Relaxed structures from a DFT study of P on N's site at the threading mixed (a+c) dislocation in GaN (P63mc)

They can include metastable forms and reference structures, such as a clean host or a free molecule. Learned potentials proposed many of the starting structures, and made any amorphous part.

The defect in the dipole's cell (Ga336N335P), relaxed in r2SCAN:
672
Lattice="19.2073 -19.3712 2.4399 18.9034 19.3712 -3.2153 0 0 10.3674" pbc="T T T"
N 16.947 12 -1.868
N 20.165 12.016 -1.764
N 23.341 12.025 -1.798
N 15.473 14.849 -1.815
N 18.721 14.781 -1.66
Ga 13.666 10.169 -1.551
N 21.92 14.77 -1.638
Ga 28.046 7.447 -1.505
Ga 26.467 10.166 -1.365
N 20.628 17.541 -1.434
N 17.451 17.58 -1.446
Ga 16.875 10.124 -1.272
Ga 15.33 12.954 -1.32
Ga 21.757 7.353 -1.156
Ga 24.921 7.42 -1.19
Ga 20.086 10.149 -1.219
Ga 23.323 10.173 -1.248
Ga 24.948 12.926 -1.184
Ga 26.622 4.714 -1.124
Ga 18.538 7.345 -1.132
Ga 18.562 12.912 -1.127
Ga 21.774 12.916 -1.084
Ga 17.147 15.708 -1.003
Ga 20.331 4.597 -0.908
Ga 23.516 4.631 -0.935
Ga 20.357 15.678 -0.941
Ga 28.591 2.09 -0.79
Ga 25.464 1.902 -0.692
Ga 19.082 18.456 -0.716
Ga 35.334 0.982 -0.631
Ga 32.202 1.269 -0.617
Ga 19.142 1.81 -0.621
Ga 22.304 1.855 -0.629
Ga 30.314 -0.506 -0.485
N 32.567 4.786 -0.373
Ga 21.061 -0.936 -0.291
Ga 24.223 -0.896 -0.317
Ga 27.365 -0.813 -0.331
N 7.078 4.642 -0.28
Ga 12.852 0.538 -0.126
Ga 34.17 3.789 -0.116
N 10.351 4.576 -0.112
N 8.859 7.397 -0.063
Ga 26.215 -3.634 0.027
Ga 9.884 0.843 0.03
Ga 3.567 0.922 0.049
Ga 6.732 0.914 0.038
N 31.306 -4.389 0.117
N 10.515 10.21 0.098
Ga 29.489 -3.551 0.245
N 12.114 7.325 0.22
Ga 16.795 -3.804 0.32
Ga 5.443 3.696 0.263
Ga 8.653 3.665 0.331
N 29.555 4.796 0.27
N 13.714 4.408 0.402
N 27.983 7.469 0.435
N 13.708 10.185 0.42
Ga 7.209 6.469 0.454
Ga 11.925 3.576 0.558
Ga 10.425 6.413 0.64
N 15.324 7.284 0.592
N 26.423 10.188 0.576
N 15.362 12.976 0.647
Ga 31.268 -6.285 0.724
N 12.207 -4.77 0.729
Ga 31.191 4.078 0.716
N 16.897 10.129 0.691
N 20.071 10.159 0.722
N 23.318 10.189 0.687
Ga 15.402 -6.589 0.837
N 26.595 4.688 0.818
N 18.565 7.332 0.833
N 21.76 7.323 0.784
N 24.891 7.418 0.757
N 18.559 12.928 0.83
N 24.906 12.954 0.763
N 10.648 -7.435 0.886
N 17.127 4.502 0.929
Ga 29.609 6.603 0.886
Ga 12.071 9.207 0.865
N 21.749 12.926 0.871
N 33.481 -1.65 0.996
N 20.361 4.563 1.049
N 23.527 4.605 1.013
Ga 13.669 6.288 1.018
N 17.124 15.736 0.956
N 20.323 15.707 1.015
Ga 13.849 -9.27 1.075
Ga 28.032 9.273 1.061
Ga 13.683 12.062 1.07
N 7.555 -7.384 1.236
Ga 13.85 -4.062 1.189
Ga 33.123 -3.529 1.243
N 28.648 2.007 1.159
Ga 15.26 9.176 1.187
Ga 21.714 9.226 1.177
N 19.041 18.497 1.238
Ga 12.281 -6.582 1.337
N 9.229 -4.662 1.266
N 35.355 1.035 1.328
N 32.235 1.345 1.322
N 19.17 1.765 1.337
N 22.336 1.819 1.328
N 25.501 1.862 1.266
Ga 26.504 6.531 1.32
Ga 24.885 9.259 1.334
Ga 16.92 11.989 1.348
N 30.295 -0.529 1.439
N 16.015 1.631 1.355
Ga 28.196 3.835 1.41
Ga 16.949 6.398 1.408
Ga 18.5 9.21 1.395
Ga 23.349 11.993 1.429
Ga 15.441 14.806 1.396
Ga 10.702 -9.238 1.503
N 6.163 -4.597 1.494
Ga 20.197 6.441 1.543
Ga 23.365 6.468 1.51
Ga 20.143 11.977 1.458
N 11.203 -1.983 1.563
N 24.248 -0.934 1.637
N 27.38 -0.86 1.618
Ga 15.607 3.504 1.59
Ga 21.901 14.749 1.593
Ga 18.695 14.757 1.557
N 8.06 -1.844 1.681
N 14.764 -1.369 1.705
N 17.906 -1.069 1.725
N 21.085 -0.977 1.666
Ga 35.14 -0.849 1.739
Ga 18.807 3.637 1.744
Ga 25.143 3.721 1.681
Ga 9.17 -6.501 1.78
Ga 10.835 -3.822 1.85
N 4.895 -1.827 1.757
N 12.835 0.569 1.804
Ga 21.999 3.684 1.77
N 34.144 3.87 1.817
Ga 17.426 17.543 1.778
Ga 20.6 17.516 1.793
N 23.036 -3.718 1.948
Ga 32.113 -0.577 1.882
N 19.877 -3.758 2.024
N 26.244 -3.677 1.989
N 3.593 0.945 2.004
N 6.757 0.942 1.992
N 9.898 0.885 1.982
Ga 23.975 0.941 2.049
Ga 27.161 1.028 1.989
Ga 30.358 1.475 2.028
N 23.069 -14.724 2.123
Ga 7.771 -3.702 2.131
Ga 17.672 0.818 2.106
Ga 20.809 0.898 2.08
Ga 33.847 2.018 2.127
N 19.9 -14.719 2.192
N 21.625 -6.491 2.192
N 24.817 -6.461 2.174
N 29.515 -3.562 2.193
N 5.469 3.721 2.221
N 21.631 -11.98 2.272
N 24.827 -11.969 2.253
N 23.27 -9.226 2.263
N 26.485 -9.197 2.321
N 28.055 -6.398 2.325
N 16.774 -3.888 2.257
Ga 4.63 -3.687 2.251
Ga 14.656 0.574 2.251
N 8.684 3.699 2.294
N 16.784 -14.653 2.386
N 18.476 -11.968 2.434
N 20.096 -9.248 2.362
N 18.477 -6.542 2.376
Ga 19.558 -1.893 2.442
Ga 22.721 -1.847 2.387
Ga 25.887 -1.795 2.383
Ga 29.054 -1.667 2.36
Ga 12.879 -1.398 2.406
Ga 9.707 -1 2.384
Ga 6.52 -0.928 2.449
N 7.231 6.488 2.414
Ga 19.606 -18.447 2.523
Ga 16.392 -2.042 2.535
Ga 3.346 -0.921 2.486
N 11.958 3.597 2.516
N 31.07 3.757 2.531
N 16.941 -9.258 2.622
N 10.459 6.43 2.606
Ga 21.476 -15.683 2.724
N 31.332 -6.288 2.702
Ga 21.495 -4.627 2.693
Ga 24.672 -4.586 2.67
Ga 11.564 1.7 2.714
Ga 2.044 1.849 2.732
Ga 8.385 1.819 2.724
Ga 5.212 1.852 2.71
Ga 18.337 -15.673 2.838
N 15.337 -11.935 2.755
Ga 23.239 -7.373 2.847
N 15.345 -6.563 2.775
Ga 27.929 -4.496 2.799
N 29.552 6.536 2.824
N 12.098 9.199 2.837
Ga 20.064 -12.919 2.943
Ga 23.223 -12.908 2.854
Ga 21.698 -10.155 2.94
Ga 24.874 -10.126 2.913
Ga 26.442 -7.327 2.902
Ga 18.391 -4.688 2.861
Ga 7.098 4.614 2.942
Ga 32.674 4.685 2.874
Ga 28.08 -10.112 3.037
N 13.793 -9.24 3.014
Ga 20.091 -7.413 2.954
N 13.733 -3.781 3.007
N 13.725 6.296 2.995
N 28.011 9.24 2.999
N 13.701 12.073 3.044
Ga 18.556 -10.164 3.121
Ga 29.673 -7.27 3.139
Ga 10.357 4.532 3.1
Ga 16.941 -12.884 3.181
N 12.205 -11.895 3.204
Ga 16.972 -7.443 3.239
N 33.108 -3.525 3.196
Ga 8.847 7.38 3.154
N 15.262 9.17 3.157
N 12.221 -6.526 3.276
Ga 15.322 -4.725 3.333
N 28.103 3.741 3.348
N 26.455 6.485 3.262
N 24.932 9.243 3.284
Ga 10.476 10.198 3.311
N 16.928 12.009 3.316
N 10.647 -9.205 3.442
Ga 31.349 -4.418 3.35
N 16.967 6.374 3.373
Ga 12.072 7.3 3.429
N 18.431 9.205 3.362
P 21.698 9.208 3.39
N 20.117 12.056 3.421
N 23.385 12.069 3.384
N 15.468 14.856 3.369
Ga 15.419 -10.144 3.451
N 15.53 3.514 3.525
Ga 29.704 4.742 3.514
N 20.142 6.341 3.507
N 23.377 6.366 3.47
N 18.709 14.811 3.519
N 21.919 14.775 3.546
Ga 13.833 -12.802 3.599
N 25.094 3.646 3.628
Ga 13.749 4.416 3.638
Ga 13.648 10.171 3.631
Ga 13.845 -7.445 3.674
N 9.114 -6.459 3.723
N 35.104 -0.808 3.69
N 18.74 3.576 3.702
N 21.946 3.626 3.726
Ga 28.051 7.446 3.678
N 17.446 17.592 3.737
N 10.741 -3.738 3.785
N 32.082 -0.561 3.818
Ga 15.283 7.289 3.801
Ga 26.517 10.171 3.81
N 20.627 17.546 3.75
Ga 12.274 -10.108 3.872
N 27.097 0.963 3.95
Ga 16.821 10.128 3.904
Ga 15.316 12.961 3.864
Ga 12.356 -4.726 3.974
N 20.751 0.842 4.035
N 23.911 0.882 4.005
N 30.291 1.359 3.966
Ga 18.542 7.348 4.038
Ga 24.913 7.424 3.977
Ga 24.979 12.966 3.996
Ga 10.716 -7.414 4.129
N 7.707 -3.654 4.076
N 17.614 0.765 4.055
N 33.84 2.098 4.075
Ga 17.075 4.547 4.141
Ga 26.625 4.712 4.059
Ga 19.898 10.254 4.114
Ga 23.499 10.278 4.076
Ga 21.772 12.913 4.085
Ga 18.53 12.956 4.051
N 4.579 -3.65 4.202
Ga 33.463 -1.721 4.216
N 14.617 0.544 4.184
Ga 23.536 4.587 4.248
Ga 21.764 7.148 4.186
Ga 17.137 15.725 4.182
Ga 20.355 15.683 4.243
N 22.669 -1.901 4.342
N 25.838 -1.853 4.338
N 28.98 -1.76 4.315
N 12.825 -1.327 4.341
N 9.649 -0.949 4.343
Ga 20.308 4.545 4.273
N 19.505 -1.95 4.397
N 3.296 -0.88 4.44
N 6.463 -0.882 4.405
Ga 28.592 2.089 4.393
N 19.629 -18.417 4.479
Ga 7.586 -7.381 4.476
Ga 9.259 -4.687 4.509
N 16.386 -2.124 4.486
Ga 25.47 1.891 4.494
Ga 19.081 18.459 4.468
N 21.445 -4.669 4.645
N 24.644 -4.622 4.63
Ga 35.334 0.981 4.552
Ga 32.202 1.269 4.566
Ga 15.988 1.704 4.577
Ga 19.133 1.792 4.565
Ga 22.302 1.841 4.557
N 21.494 -15.659 4.677
Ga 6.157 -4.613 4.725
Ga 30.314 -0.507 4.698
N 11.502 1.783 4.672
N 1.996 1.89 4.685
N 5.168 1.892 4.665
N 8.345 1.866 4.681
N 18.343 -15.64 4.787
N 23.233 -12.891 4.808
N 23.22 -7.389 4.801
N 18.315 -4.746 4.806
N 27.919 -4.546 4.769
Ga 11.15 -2.071 4.796
N 32.566 4.785 4.81
N 20.057 -12.902 4.892
N 21.684 -10.152 4.891
N 24.879 -10.123 4.871
N 20.047 -7.433 4.901
N 26.445 -7.343 4.866
Ga 8.028 -1.878 4.907
Ga 14.734 -1.289 4.942
Ga 17.882 -1.012 4.948
Ga 21.06 -0.941 4.893
Ga 24.223 -0.9 4.867
Ga 27.366 -0.816 4.853
N 7.078 4.641 4.903
N 28.101 -10.113 5.002
Ga 4.866 -1.851 4.985
N 16.913 -12.861 5.121
N 18.522 -10.163 5.066
N 29.707 -7.287 5.112
Ga 12.851 0.538 5.058
Ga 34.169 3.788 5.068
N 10.351 4.575 5.072
N 8.858 7.397 5.121
Ga 18.093 -17.503 5.242
N 16.905 -7.473 5.181
Ga 23.012 -3.685 5.176
Ga 26.214 -3.635 5.211
Ga 9.883 0.843 5.214
Ga 3.567 0.921 5.233
Ga 6.732 0.913 5.222
N 15.204 -4.816 5.27
N 31.303 -4.387 5.299
Ga 19.864 -3.719 5.257
N 10.515 10.21 5.283
Ga 19.954 -14.755 5.426
Ga 23.105 -14.751 5.353
N 15.366 -10.161 5.391
Ga 21.625 -6.466 5.425
Ga 24.8 -6.433 5.401
Ga 29.487 -3.55 5.428
Ga 5.443 3.696 5.447
N 12.113 7.326 5.403
N 13.768 -12.844 5.538
Ga 21.662 -11.992 5.505
Ga 24.838 -11.978 5.479
Ga 23.276 -9.217 5.493
Ga 26.47 -9.191 5.544
Ga 28.018 -6.376 5.544
Ga 16.795 -3.806 5.504
Ga 8.653 3.664 5.515
N 29.556 4.797 5.454
Ga 16.859 -14.706 5.627
Ga 20.123 -9.241 5.599
N 13.773 -7.48 5.613
Ga 18.499 -6.514 5.617
N 13.712 4.409 5.586
Ga 7.209 6.469 5.638
N 27.986 7.471 5.619
N 13.706 10.186 5.604
Ga 18.529 -11.987 5.674
Ga 11.925 3.576 5.741
N 12.221 -10.138 5.81
Ga 10.424 6.413 5.824
N 15.321 7.285 5.775
N 26.427 10.189 5.756
N 15.362 12.977 5.832
Ga 16.991 -9.269 5.864
Ga 31.263 -6.282 5.907
N 12.211 -4.767 5.912
Ga 31.192 4.077 5.901
N 24.895 7.415 5.923
N 16.891 10.131 5.872
N 24.912 12.965 5.944
Ga 15.404 -11.973 5.997
Ga 15.404 -6.589 6.021
N 26.595 4.686 6.001
N 18.558 7.329 6.001
N 23.325 10.196 6.01
N 18.554 12.939 6.011
N 21.749 12.937 6.038
N 10.657 -7.433 6.069
N 17.126 4.5 6.112
Ga 29.611 6.603 6.07
N 21.76 7.323 6.115
Ga 12.071 9.207 6.051
N 20.064 10.166 6.052
N 17.122 15.741 6.142
N 33.479 -1.646 6.18
N 20.355 4.555 6.231
N 23.531 4.597 6.198
Ga 13.666 6.288 6.201
Ga 28.035 9.274 6.249
N 20.32 15.711 6.2
Ga 13.856 -9.269 6.258
N 28.647 2.007 6.343
Ga 13.683 12.062 6.255
Ga 12.278 -11.934 6.446
N 7.572 -7.375 6.42
N 9.234 -4.656 6.45
Ga 13.853 -4.059 6.374
Ga 33.118 -3.525 6.426
Ga 15.257 9.177 6.376
N 19.04 18.499 6.422
Ga 12.288 -6.579 6.52
N 35.353 1.04 6.512
N 32.233 1.347 6.505
N 16.014 1.63 6.538
N 19.167 1.762 6.523
N 22.335 1.817 6.513
N 25.502 1.86 6.452
Ga 26.508 6.53 6.497
Ga 24.913 9.241 6.538
Ga 16.92 11.99 6.533
N 30.294 -0.529 6.623
Ga 28.197 3.835 6.593
Ga 16.944 6.396 6.586
Ga 18.47 9.191 6.6
Ga 21.714 9.227 6.59
Ga 23.35 12.03 6.632
Ga 15.44 14.807 6.581
Ga 10.721 -9.236 6.685
N 6.175 -4.569 6.672
N 11.204 -1.98 6.746
Ga 20.162 6.421 6.741
Ga 23.398 6.452 6.715
Ga 20.145 12.016 6.66
Ga 18.692 14.763 6.746
N 21.084 -0.978 6.85
N 24.248 -0.935 6.821
N 27.38 -0.86 6.803
Ga 15.606 3.503 6.774
Ga 21.901 14.756 6.773
N 4.894 -1.823 6.941
N 8.063 -1.835 6.864
N 14.763 -1.37 6.889
N 17.904 -1.071 6.91
Ga 35.136 -0.842 6.924
Ga 18.804 3.632 6.933
Ga 25.146 3.718 6.87
Ga 9.184 -6.494 6.964
Ga 10.839 -3.818 7.034
N 12.835 0.571 6.988
Ga 21.998 3.682 6.954
N 34.142 3.873 7.001
Ga 17.425 17.546 6.963
Ga 20.6 17.519 6.977
N 23.036 -3.719 7.132
Ga 32.112 -0.575 7.067
N 18.044 -17.454 7.195
N 19.877 -3.759 7.208
N 26.244 -3.678 7.173
N 3.593 0.948 7.188
N 6.757 0.944 7.176
N 9.899 0.887 7.165
Ga 23.974 0.94 7.233
Ga 27.162 1.027 7.175
Ga 30.356 1.475 7.211
N 23.069 -14.724 7.307
Ga 7.78 -3.69 7.317
Ga 17.669 0.815 7.292
Ga 20.808 0.896 7.266
Ga 33.845 2.021 7.311
N 19.9 -14.72 7.376
N 24.827 -11.969 7.437
N 23.27 -9.226 7.447
N 21.625 -6.492 7.376
N 24.817 -6.461 7.358
N 16.774 -3.889 7.441
Ga 4.63 -3.682 7.434
N 29.514 -3.561 7.377
Ga 14.656 0.574 7.435
N 5.469 3.722 7.404
N 21.631 -11.981 7.455
N 20.095 -9.249 7.546
N 26.484 -9.197 7.505
N 28.054 -6.398 7.509
Ga 29.054 -1.667 7.545
N 8.684 3.701 7.477
N 16.783 -14.654 7.569
N 18.476 -11.968 7.618
N 18.477 -6.543 7.56
Ga 19.557 -1.894 7.627
Ga 22.721 -1.848 7.572
Ga 25.887 -1.795 7.567
Ga 12.879 -1.396 7.59
Ga 9.709 -0.996 7.568
Ga 6.52 -0.925 7.632
N 7.231 6.489 7.598
Ga 19.607 -18.449 7.706
Ga 16.39 -2.043 7.719
Ga 3.345 -0.918 7.67
N 11.959 3.598 7.7
N 31.068 3.76 7.716
N 16.941 -9.258 7.806
N 10.46 6.431 7.79
Ga 21.476 -15.683 7.908
N 15.337 -11.935 7.939
N 31.332 -6.287 7.886
Ga 21.495 -4.628 7.877
Ga 24.672 -4.586 7.854
Ga 11.565 1.702 7.898
Ga 8.385 1.82 7.908
Ga 2.044 1.85 7.915
Ga 5.212 1.853 7.894
Ga 18.337 -15.674 8.022
Ga 23.223 -12.908 8.038
Ga 23.239 -7.373 8.031
N 15.344 -6.563 7.959
Ga 18.391 -4.689 8.045
Ga 27.929 -4.496 7.983
N 29.549 6.538 8.008
N 12.108 9.199 8.023
Ga 20.064 -12.919 8.127
Ga 21.698 -10.155 8.124
Ga 24.874 -10.126 8.097
Ga 20.091 -7.413 8.138
Ga 26.442 -7.327 8.086
Ga 7.098 4.615 8.125
Ga 32.673 4.687 8.058
Ga 28.08 -10.112 8.221
N 13.793 -9.239 8.199
N 13.734 -3.781 8.193
N 13.729 6.298 8.179
N 27.981 9.243 8.189
N 13.71 12.071 8.229
Ga 18.555 -10.164 8.305
Ga 29.673 -7.27 8.323
Ga 10.357 4.533 8.284
Ga 8.848 7.381 8.338
N 15.292 9.173 8.346
Ga 16.941 -12.884 8.364
N 12.206 -11.894 8.387
Ga 16.972 -7.443 8.423
N 33.107 -3.524 8.38
N 26.453 6.485 8.443
N 12.221 -6.525 8.46
Ga 15.321 -4.727 8.517
Ga 31.35 -4.418 8.536
N 28.099 3.742 8.532
N 18.493 9.184 8.547
N 24.879 9.222 8.471
Ga 10.482 10.197 8.495
Ga 15.418 -10.144 8.635
N 10.649 -9.203 8.627
N 16.97 6.375 8.555
Ga 12.075 7.3 8.614
N 21.708 9.214 8.563
N 15.535 3.515 8.71
Ga 29.701 4.744 8.698
N 20.154 6.404 8.684
N 23.362 6.427 8.651
Ga 13.833 -12.802 8.783
N 25.077 3.668 8.816
Ga 13.753 4.418 8.824
Ga 13.844 -7.446 8.858
N 9.115 -6.457 8.907
N 35.103 -0.805 8.875
N 18.761 3.606 8.889
N 21.947 3.645 8.907
N 10.742 -3.736 8.969
N 32.082 -0.56 9.002
Ga 15.288 7.29 8.986
Ga 12.274 -10.108 9.058
N 27.092 0.969 9.134
Ga 12.355 -4.726 9.158
N 17.621 0.777 9.24
N 20.755 0.85 9.218
N 23.91 0.888 9.188
N 30.29 1.36 9.15
Ga 10.716 -7.414 9.315
N 7.709 -3.65 9.262
N 33.839 2.099 9.259
Ga 17.079 4.551 9.325
N 4.581 -3.647 9.386
Ga 33.462 -1.721 9.4
N 14.619 0.545 9.368
N 22.669 -1.898 9.526
N 25.837 -1.851 9.522
N 28.979 -1.758 9.499
N 12.826 -1.326 9.525
N 9.65 -0.948 9.527
N 19.507 -1.946 9.581
N 3.296 -0.878 9.624
N 6.464 -0.881 9.588
N 19.629 -18.414 9.662
Ga 7.585 -7.38 9.661
Ga 9.26 -4.686 9.694
N 16.389 -2.12 9.67
N 21.446 -4.667 9.829
N 24.644 -4.621 9.814
Ga 15.99 1.706 9.761
N 5.168 1.892 9.849
N 21.494 -15.658 9.861
Ga 6.16 -4.608 9.914
N 11.503 1.784 9.856
N 1.996 1.891 9.869
N 8.346 1.867 9.864
N 18.343 -15.638 9.971
N 23.233 -12.891 9.992
N 23.22 -7.388 9.985
N 26.447 -7.343 10.049
N 18.316 -4.745 9.99
N 27.92 -4.546 9.953
Ga 11.151 -2.07 9.98
N 20.057 -12.901 10.076
N 21.684 -10.152 10.075
N 24.88 -10.123 10.054
N 20.047 -7.432 10.085
Ga 8.029 -1.876 10.092
Ga 14.735 -1.288 10.126
Ga 17.885 -1.006 10.131
N 18.521 -10.162 10.249
N 28.105 -10.113 10.186
Ga 4.866 -1.849 10.169
N 16.912 -12.859 10.305
N 29.711 -7.287 10.296
Ga 18.092 -17.501 10.425
N 16.904 -7.473 10.365
Ga 19.864 -3.717 10.44
Ga 23.013 -3.683 10.36
Ga 23.105 -14.751 10.537
N 15.204 -4.816 10.454
Ga 19.953 -14.754 10.61
N 15.362 -10.16 10.576
Ga 21.625 -6.465 10.608
Ga 24.801 -6.433 10.584
N 13.766 -12.842 10.722
Ga 21.662 -11.991 10.689
Ga 24.838 -11.977 10.663
Ga 23.276 -9.216 10.677
Ga 26.472 -9.191 10.727
Ga 28.02 -6.377 10.728
Ga 16.858 -14.705 10.811
Ga 20.122 -9.24 10.783
N 13.769 -7.48 10.798
Ga 18.499 -6.513 10.801
Ga 18.528 -11.987 10.857
N 12.21 -10.137 10.996
Ga 16.989 -9.268 11.048
Ga 15.403 -11.972 11.181
Ga 12.275 -11.933 11.631
N 18.044 -17.453 12.379
